Relaxed surfaces of PrSn3 (Pm-3m)

Miller indices refer to the conventional cell with roughly a = 4.7 Å. A slab's termination, or an adsorbate's site, needn't be the most stable one. Unless it was free, the lattice is the bulk crystal's, which may come from another functional.

A (111) slab (6 Pr and 18 Sn atoms), relaxed in LDA:
24
Lattice="6.6156 0 0 3.3078 5.7293 0 0 0 29.064" pbc="T T F"
Sn 5.008 2.892 7.701
Sn 8.223 2.892 7.701
Sn 6.616 5.675 7.701
Pr 0 0 7.938
Sn 1.719 0.993 10.402
Sn 4.896 0.993 10.402
Sn 3.308 3.744 10.402
Pr 6.616 3.82 10.591
Pr 3.308 1.91 13.128
Sn 6.616 1.886 13.201
Sn 4.941 4.786 13.201
Sn 8.29 4.786 13.201
Pr 0 0 15.936
Sn 3.308 0.023 15.863
Sn 1.674 2.853 15.863
Sn 4.941 2.853 15.863
Pr 6.616 3.82 18.473
Sn 1.588 0.917 18.662
Sn 5.027 0.917 18.662
Sn 3.308 3.895 18.662
Pr 3.308 1.91 21.126
Sn 6.616 1.964 21.363
Sn 5.008 4.747 21.363
Sn 8.223 4.747 21.363

A (221) slab (14 Pr and 42 Sn atoms), relaxed in LDA:
56
Lattice="6.6156 0 0 0 19.8467 0 0 0 26.4752" pbc="T T F"
Sn 1.488 1.469 7.976
Sn 5.128 1.469 7.976
Sn 0 18.626 8.505
Sn 3.308 8.759 8.595
Pr 0 8.703 8.818
Pr 3.308 18.634 8.767
Sn 1.738 6.081 9.282
Sn 4.878 6.081 9.282
Sn 1.63 15.936 9.32
Sn 4.986 15.936 9.32
Sn 0 3.369 9.977
Sn 3.308 13.26 10.035
Pr 3.308 3.322 10.204
Pr 0 13.247 10.302
Sn 1.765 10.523 10.735
Sn 4.851 10.523 10.735
Sn 1.649 0.52 10.923
Sn 4.966 0.52 10.923
Sn 0 7.654 11.668
Sn 3.308 17.575 11.667
Pr 3.308 7.76 11.826
Pr 0 17.638 11.803
Sn 1.636 4.969 12.401
Sn 4.979 4.969 12.401
Sn 1.684 14.861 12.427
Sn 4.931 14.861 12.427
Pr 0 2.205 13.238
Sn 3.308 2.205 13.238
Sn 0 12.129 13.238
Pr 3.308 12.129 13.238
Sn 1.684 9.396 14.048
Sn 4.931 9.396 14.048
Sn 1.636 19.288 14.074
Sn 4.979 19.288 14.074
Pr 3.308 16.497 14.649
Pr 0 6.62 14.672
Sn 3.308 6.682 14.809
Sn 0 16.603 14.807
Sn 1.649 3.89 15.552
Sn 4.966 3.89 15.552
Sn 1.765 13.734 15.74
Sn 4.851 13.734 15.74
Pr 0 11.01 16.173
Pr 3.308 1.088 16.271
Sn 3.308 10.997 16.44
Sn 0 1.042 16.498
Sn 1.63 8.321 17.155
Sn 4.986 8.321 17.155
Sn 1.738 18.176 17.193
Sn 4.878 18.176 17.193
Pr 3.308 5.623 17.708
Pr 0 15.554 17.657
Sn 3.308 15.498 17.88
Sn 0 5.631 17.97
Sn 1.488 2.941 18.5
Sn 5.128 2.941 18.5

A (211) slab (14 Pr and 42 Sn atoms), relaxed in LDA:
56
Lattice="6.6156 0 0 0 16.2048 0 0 0 28.9283" pbc="T T F"
Sn 1.731 16.097 7.895
Sn 4.885 16.097 7.895
Sn 3.308 2.449 8.699
Pr 0 2.602 8.943
Sn 3.308 10.971 8.903
Pr 0 10.879 9.063
Sn 1.655 5.374 9.562
Sn 4.96 5.374 9.562
Sn 1.706 13.563 9.565
Sn 4.909 13.563 9.565
Sn 0 7.925 10.369
Pr 3.308 8.065 10.71
Sn 0 16.153 10.661
Pr 3.308 16.146 10.931
Sn 1.68 2.705 11.599
Sn 4.936 2.705 11.599
Sn 1.699 10.805 11.642
Sn 4.917 10.805 11.642
Sn 3.308 5.328 12.387
Pr 0 5.366 12.557
Pr 0 13.489 12.593
Sn 3.308 13.459 12.574
Sn 1.624 8.095 13.454
Sn 4.991 8.095 13.454
Sn 1.627 16.183 13.611
Sn 4.988 16.183 13.611
Sn 0 2.701 14.464
Pr 3.308 2.701 14.464
Sn 0 10.803 14.464
Pr 3.308 10.803 14.464
Sn 1.627 5.423 15.317
Sn 4.988 5.423 15.317
Sn 1.624 13.511 15.475
Sn 4.991 13.511 15.475
Pr 0 8.118 16.335
Pr 0 0.036 16.371
Sn 3.308 8.147 16.355
Sn 3.308 0.073 16.542
Sn 1.68 2.696 17.329
Sn 4.936 2.696 17.329
Sn 1.699 10.801 17.286
Sn 4.917 10.801 17.286
Pr 3.308 5.46 17.998
Pr 3.308 13.541 18.219
Sn 0 5.453 18.267
Sn 0 13.681 18.559
Sn 1.655 0.028 19.367
Sn 4.96 0.028 19.367
Sn 1.706 8.043 19.363
Sn 4.909 8.043 19.363
Pr 0 10.727 19.865
Pr 0 2.799 19.985
Sn 3.308 10.635 20.025
Sn 3.308 2.953 20.229
Sn 1.731 5.509 21.034
Sn 4.885 5.509 21.034

A (110) slab (10 Pr and 30 Sn atoms), relaxed in LDA:
40
Lattice="6.6156 0 0 0 9.3558 0 0 0 32.099" pbc="T T F"
Sn 1.777 7.017 7.958
Sn 4.838 7.017 7.958
Sn 3.308 0.007 9.318
Sn 3.308 4.671 9.318
Pr 0 4.742 9.677
Pr 0 9.291 9.677
Sn 1.733 2.339 10.966
Sn 4.883 2.339 10.966
Sn 1.712 7.017 11.1
Sn 4.903 7.017 11.1
Sn 0 0.045 12.791
Sn 0 4.633 12.791
Pr 3.308 4.692 12.773
Pr 3.308 9.342 12.773
Sn 1.638 2.339 14.362
Sn 4.977 2.339 14.362
Sn 1.64 7.017 14.414
Sn 4.976 7.017 14.414
Pr 0 0 16.049
Sn 3.308 0 16.049
Pr 0 4.678 16.049
Sn 3.308 4.678 16.049
Sn 1.64 2.339 17.685
Sn 4.976 2.339 17.685
Sn 1.638 7.017 17.737
Sn 4.977 7.017 17.737
Pr 3.308 0.014 19.326
Sn 0 4.723 19.308
Pr 3.308 4.664 19.326
Sn 0 9.311 19.308
Sn 1.712 2.339 20.999
Sn 4.903 2.339 20.999
Sn 1.733 7.017 21.133
Sn 4.883 7.017 21.133
Pr 0 0.064 22.422
Pr 0 4.614 22.422
Sn 3.308 4.685 22.781
Sn 3.308 9.349 22.781
Sn 1.777 2.339 24.141
Sn 4.838 2.339 24.141
